Relaxed surfaces of HgPt (P4/mmm)

Miller indices refer to the conventional cell with roughly a = 3.0 Å, c = 3.9 Å. A slab's termination, or an adsorbate's site, needn't be the most stable one. Unless it was free, the lattice is the bulk crystal's, which may come from another functional.

A (100) slab (10 Hg and 10 Pt atoms), relaxed in r2SCAN:
20
Lattice="3.0015 0 0 0 7.8112 0 0 0 29.2277" pbc="T T F"
Pt 1.501 5.858 7.716
Hg 0 0.238 8.349
Hg 0 3.668 8.349
Pt 1.501 1.953 9.985
Pt 1.501 5.858 10.361
Hg 0 0.069 11.572
Hg 0 3.836 11.572
Pt 1.501 1.953 13.132
Pt 1.501 5.858 13.135
Hg 0 0 14.614
Hg 0 3.906 14.614
Pt 1.501 1.953 16.093
Pt 1.501 5.858 16.096
Hg 0 3.975 17.655
Hg 0 7.742 17.655
Pt 1.501 1.953 18.867
Pt 1.501 5.858 19.243
Hg 0 4.143 20.879
Hg 0 7.573 20.879
Pt 1.501 1.953 21.512

A (100) slab (5 Hg and 5 Pt atoms), relaxed in r2SCAN with the first 4 atoms held:
10
Lattice="3.0015 0 0 0 3.9056 0 0 0 27.7269" pbc="T T F"
Pt 1.501 1.953 11.612
Hg 0 0 13.113
Pt 1.501 1.953 14.614
Hg 0 0 16.115
Hg 0 0 7.102
Pt 1.501 1.953 8.615
Hg 0 0 10.117
Pt 1.501 1.953 17.535
Hg 0 0 19.194
Pt 1.501 1.953 20.32

A (101) slab (7 Hg and 7 Pt atoms), relaxed in r2SCAN:
14
Lattice="3.0015 0 0 0 4.9257 0 0 0 28.4994" pbc="T T F"
Hg 0 2.948 6.852
Pt 1.501 0.448 7.261
Hg 0 1.307 9.475
Pt 1.501 3.714 9.533
Pt 1.501 1.913 11.869
Hg 0 4.385 11.87
Pt 1.501 0.073 14.25
Hg 0 2.535 14.25
Hg 0 0.686 16.63
Pt 1.501 3.157 16.631
Pt 1.501 1.357 18.966
Hg 0 3.764 19.024
Pt 1.501 4.623 21.239
Hg 0 2.123 21.647

A (111) slab (16 Hg and 16 Pt atoms), relaxed in r2SCAN:
32
Lattice="4.9257 0 0 1.2677 7.6611 0 0 0 29.1387" pbc="T T F"
Hg 5.553 7.305 7.494
Hg 2.015 1.404 7.772
Hg 5.591 4.538 7.956
Pt 3.022 6.184 8.385
Pt 4.492 2.147 8.647
Pt 3.537 4.161 10.021
Pt 0.559 0.158 10.15
Hg 1.252 2.946 10.746
Hg 4.359 6.761 10.77
Pt 3.743 1.783 11.658
Pt 1.882 5.586 11.84
Hg 4.366 4.429 12.704
Hg 1.34 0.638 12.753
Pt 1.898 3.29 13.641
Pt 5.039 7.074 13.615
Hg 4.329 2.066 14.514
Hg 2.571 5.933 14.624
Pt 1.861 0.924 15.524
Pt 5.002 4.709 15.498
Hg 2.533 3.57 16.435
Hg 5.56 7.361 16.385
Pt 5.018 2.413 17.299
Pt 3.156 6.216 17.481
Hg 2.541 1.238 18.369
Hg 5.648 5.052 18.393
Pt 0.148 0.179 18.989
Pt 3.363 3.837 19.118
Pt 2.408 5.852 20.492
Pt 3.878 1.814 20.754
Hg 1.309 3.46 21.182
Hg 4.885 6.594 21.367
Hg 1.347 0.693 21.645

A (201) slab (22 Hg and 22 Pt atoms), relaxed in r2SCAN:
44
Lattice="6.0031 0 0 0 8.368 0 0 0 29.6299" pbc="T T F"
Hg 0 7.716 7.048
Hg 0 2.981 7.902
Pt 1.355 5.365 8.132
Pt 4.648 5.365 8.132
Hg 3.002 3.161 8.222
Hg 3.002 7.429 8.527
Pt 1.434 1.086 9.327
Pt 4.569 1.086 9.327
Hg 0 7.11 10.008
Pt 1.555 4.825 10.746
Pt 4.448 4.825 10.746
Hg 3.002 2.475 11.257
Hg 0 2.584 11.272
Pt 1.454 0.211 12.061
Pt 4.549 0.211 12.061
Hg 3.002 6.332 12.564
Hg 0 6.177 12.774
Pt 1.522 3.844 13.416
Pt 4.481 3.844 13.416
Hg 3.002 1.502 14.093
Hg 0 1.495 14.175
Pt 1.501 7.499 14.815
Pt 4.502 7.499 14.815
Hg 0 5.128 15.537
Hg 3.002 5.136 15.455
Pt 1.48 2.786 16.214
Pt 4.523 2.786 16.214
Hg 3.002 0.453 16.856
Hg 0 0.299 17.066
Pt 1.548 6.419 17.569
Pt 4.455 6.419 17.569
Hg 3.002 4.046 18.358
Hg 0 4.156 18.373
Pt 1.446 1.806 18.884
Pt 4.557 1.806 18.884
Hg 3.002 7.888 19.622
Pt 1.568 5.545 20.303
Pt 4.435 5.545 20.303
Hg 0 7.569 21.103
Hg 0 3.47 21.408
Pt 1.646 1.266 21.498
Pt 4.357 1.266 21.498
Hg 3.002 3.65 21.728
Hg 3.002 7.282 22.582

A (210) slab (24 Hg and 24 Pt atoms), relaxed in r2SCAN:
48
Lattice="6.7117 0 0 0 7.8112 0 0 0 30.328" pbc="T T F"
Hg 2.856 4.047 7.695
Hg 2.856 7.67 7.695
Pt 0.825 5.858 7.788
Hg 6.471 0.415 8.371
Hg 6.471 3.491 8.371
Pt 4.263 1.953 8.726
Pt 4.922 5.858 8.699
Pt 1.726 1.953 9.652
Pt 2.141 5.858 10.033
Hg 4.111 3.967 10.568
Hg 4.111 7.749 10.568
Pt 5.981 1.953 11.121
Pt 6.179 5.858 11.217
Hg 1.29 0.088 11.682
Hg 1.29 3.817 11.682
Pt 3.344 1.953 12.45
Pt 3.344 5.858 12.565
Hg 5.399 3.919 13.198
Hg 5.399 7.797 13.198
Pt 0.653 1.953 13.822
Pt 0.718 5.858 13.813
Hg 2.66 0.036 14.454
Hg 2.66 3.87 14.454
Pt 4.71 1.953 15.147
Pt 4.686 5.858 15.18
Hg 0.024 3.941 15.874
Hg 0.024 7.775 15.874
Pt 1.967 1.953 16.515
Pt 2.032 5.858 16.506
Hg 3.998 0.014 17.13
Hg 3.998 3.892 17.13
Pt 6.052 1.953 17.763
Pt 6.052 5.858 17.878
Hg 1.395 3.994 18.646
Hg 1.395 7.723 18.646
Pt 3.217 1.953 19.11
Pt 3.415 5.858 19.207
Hg 5.286 0.062 19.76
Hg 5.286 3.844 19.76
Pt 0.544 1.953 20.295
Pt 0.958 5.858 20.676
Pt 4.474 1.953 21.629
Pt 5.133 5.858 21.602
Hg 2.926 4.32 21.957
Hg 2.926 7.397 21.957
Pt 1.86 1.953 22.54
Hg 6.541 0.142 22.633
Hg 6.541 3.764 22.633
